Relaxed crystal structures

LaAgBi2 (P4/nmm), relaxed in r2SCAN+rVV10:
{"group": "P4/nmm", "origin": 2, "cell": {"a": 4.546, "c": 10.869}, "sites": [["La", "2c", 0.25, 0.25, 0.253], ["Ag", "2a", 0.75, 0.25, 0], ["Bi", "2b", 0.75, 0.25, 0.5], ["Bi", "2c", 0.25, 0.25, 0.8263]]}

AcAgSb2 (P4/nmm), relaxed in r2SCAN+rVV10:
{"group": "P4/nmm", "origin": 2, "cell": {"a": 4.474, "c": 11.323}, "sites": [["Ac", "2c", 0.25, 0.25, 0.2594], ["Ag", "2a", 0.75, 0.25, 0], ["Sb", "2b", 0.75, 0.25, 0.5], ["Sb", "2c", 0.25, 0.25, 0.8412]]}

AcAgBi2 (P4/nmm), relaxed in r2SCAN+rVV10:
{"group": "P4/nmm", "origin": 2, "cell": {"a": 4.632, "c": 11.182}, "sites": [["Ac", "2c", 0.25, 0.25, 0.2518], ["Ag", "2a", 0.75, 0.25, 0], ["Bi", "2b", 0.75, 0.25, 0.5], ["Bi", "2c", 0.25, 0.25, 0.8352]]}

AcCuSb2 (P4/nmm), relaxed in r2SCAN+rVV10:
{"group": "P4/nmm", "origin": 2, "cell": {"a": 4.445, "c": 10.756}, "sites": [["Ac", "2c", 0.25, 0.25, 0.2491], ["Cu", "2a", 0.75, 0.25, 0], ["Sb", "2b", 0.75, 0.25, 0.5], ["Sb", "2c", 0.25, 0.25, 0.8641]]}

YbAgSb2 (P4/nmm), relaxed in r2SCAN+rVV10:
{"group": "P4/nmm", "origin": 2, "cell": {"a": 4.342, "c": 10.138}, "sites": [["Yb", "2c", 0.25, 0.25, 0.2596], ["Ag", "2a", 0.75, 0.25, 0], ["Sb", "2b", 0.75, 0.25, 0.5], ["Sb", "2c", 0.25, 0.25, 0.818]]}

LaAgSb2 (I4/mmm), relaxed in r2SCAN+rVV10:
{"group": "I4/mmm", "cell": {"a": 4.387, "c": 21.967}, "sites": [["La", "4e", 0, 0, 0.1188], ["Ag", "4d", 0, 0.5, 0.25], ["Sb", "4c", 0, 0.5, 0], ["Sb", "4e", 0, 0, 0.3338]]}

AcAgSb2 (I4/mmm), relaxed in PBEsol:
{"group": "I4/mmm", "cell": {"a": 4.47, "c": 21.913}, "sites": [["Ac", "4e", 0, 0, 0.1203], ["Ag", "4d", 0, 0.5, 0.25], ["Sb", "4c", 0, 0.5, 0], ["Sb", "4e", 0, 0, 0.3302]]}

AcAgSb2 (Imm2), relaxed in r2SCAN+rVV10:
{"group": "Imm2", "cell": {"a": 4.473, "b": 22.559, "c": 4.492}, "sites": [["Ac", "4d", 0, 0.1198, 0], ["Ag", "4d", 0, 0.2501, 0.501], ["Sb", "4d", 0, 0.3295, 0.0003], ["Sb", "2a", 0, 0, 0.5057], ["Sb", "2b", 0, 0.5, 0.4642]]}

AcAgSb2 (Imm2), relaxed in r2SCAN:
{"group": "Imm2", "cell": {"a": 4.496, "b": 22.823, "c": 4.5}, "sites": [["Ac", "4d", 0, 0.1199, 0], ["Ag", "4d", 0, 0.25, 0.5011], ["Sb", "4d", 0, 0.3293, 0.0004], ["Sb", "2a", 0, 0, 0.5089], ["Sb", "2b", 0, 0.5, 0.4591]]}

LaAgSb2 (Imm2), relaxed in r2SCAN+rVV10:
{"group": "Imm2", "cell": {"a": 4.4, "b": 21.938, "c": 4.383}, "sites": [["La", "4d", 0, 0.1188, 0], ["Ag", "4d", 0, 0.2499, 0.5004], ["Sb", "4d", 0, 0.3338, 0], ["Sb", "2a", 0, 0, 0.5021], ["Sb", "2b", 0, 0.5, 0.4838]]}

AcCuSb2 (I4/mmm), relaxed in r2SCAN+rVV10:
{"group": "I4/mmm", "cell": {"a": 4.441, "c": 21.524}, "sites": [["Ac", "4e", 0, 0, 0.1252], ["Cu", "4d", 0, 0.5, 0.25], ["Sb", "4c", 0, 0.5, 0], ["Sb", "4e", 0, 0, 0.318]]}

LaAgSb2 (P4/nmm), relaxed in PBEsol:
{"group": "P4/nmm", "origin": 2, "cell": {"a": 4.377, "c": 10.656}, "sites": [["La", "2c", 0.25, 0.25, 0.2596], ["Ag", "2a", 0.75, 0.25, 0], ["Sb", "2b", 0.75, 0.25, 0.5], ["Sb", "2c", 0.25, 0.25, 0.83]]}
